Relaxed structures from a DFT study of one Sb atom on free-standing graphene with a single C vacancy

They can include metastable forms and reference structures, such as a clean host or a free molecule. Learned potentials proposed many of the starting structures, and made any amorphous part.

A slab (C71Sb, net moment 1 μB), relaxed in r2SCAN+rVV10:
72
Lattice="14.7285 0 0 -7.3642 12.7552 0 0 0 14" pbc="T T F"
C -1.232 7.794 5.841
C 1.224 7.794 5.831
C -0.004 8.503 5.816
C -0.004 9.92 5.83
C 7.361 0.001 5.933
C -0.004 5.67 5.931
C 2.453 5.669 5.929
C -1.232 6.377 5.893
C 1.224 6.376 5.878
C 3.68 6.376 5.934
C 3.678 7.792 5.934
C -2.459 8.502 5.891
C 2.452 8.502 5.877
C -2.457 9.919 5.926
C 2.45 9.919 5.924
C -1.231 10.629 5.875
C 1.224 10.629 5.877
C -1.229 12.046 5.926
C 1.222 12.047 5.935
C 4.914 -0.001 6.044
C 7.361 1.416 5.987
C 6.131 2.124 6.024
C 8.59 2.124 6.041
C 6.133 3.542 6.031
C 4.904 4.249 6.024
C 2.455 4.258 6.047
C 7.36 4.251 6.032
C -2.46 5.67 5.959
C 4.906 5.668 5.987
C 7.36 5.668 6.05
C 9.815 5.668 6.018
C 6.134 6.379 6.039
C 11.041 6.376 5.966
C -3.685 7.791 5.956
C 9.807 -0.001 6.063
C 4.906 1.415 6.096
C 9.814 1.415 6.123
C 3.678 3.543 6.098
C 8.588 3.542 6.051
C 11.043 3.544 6.135
C 9.817 4.249 6.058
C -0.004 4.261 6.096
C 12.265 4.259 6.079
C 8.587 6.379 6.056
C 6.132 7.793 6.12
C 8.589 7.793 6.131
C 4.902 8.495 6.061
C 9.82 8.494 6.074
C -3.678 10.624 6.089
C 3.67 10.624 6.094
C 3.673 2.122 6.228
C -1.238 3.564 6.198
C 1.231 3.563 6.18
C -4.898 9.903 6.191
C 4.891 9.903 6.19
C -3.664 12.041 6.175
C 3.657 12.041 6.191
C 11.047 2.122 6.26
C 7.36 8.508 6.256
C 2.471 1.428 6.503
C 12.251 1.427 6.526
C -1.239 2.187 6.55
C 1.234 2.186 6.536
C 7.361 9.898 6.522
C -6.092 10.59 6.543
C 6.084 10.589 6.547
C -4.855 12.732 6.531
C 4.848 12.731 6.549
C -0.001 1.627 6.881
C -5.957 11.942 6.875
C 5.951 11.94 6.885
Sb -7.363 12.754 8.184
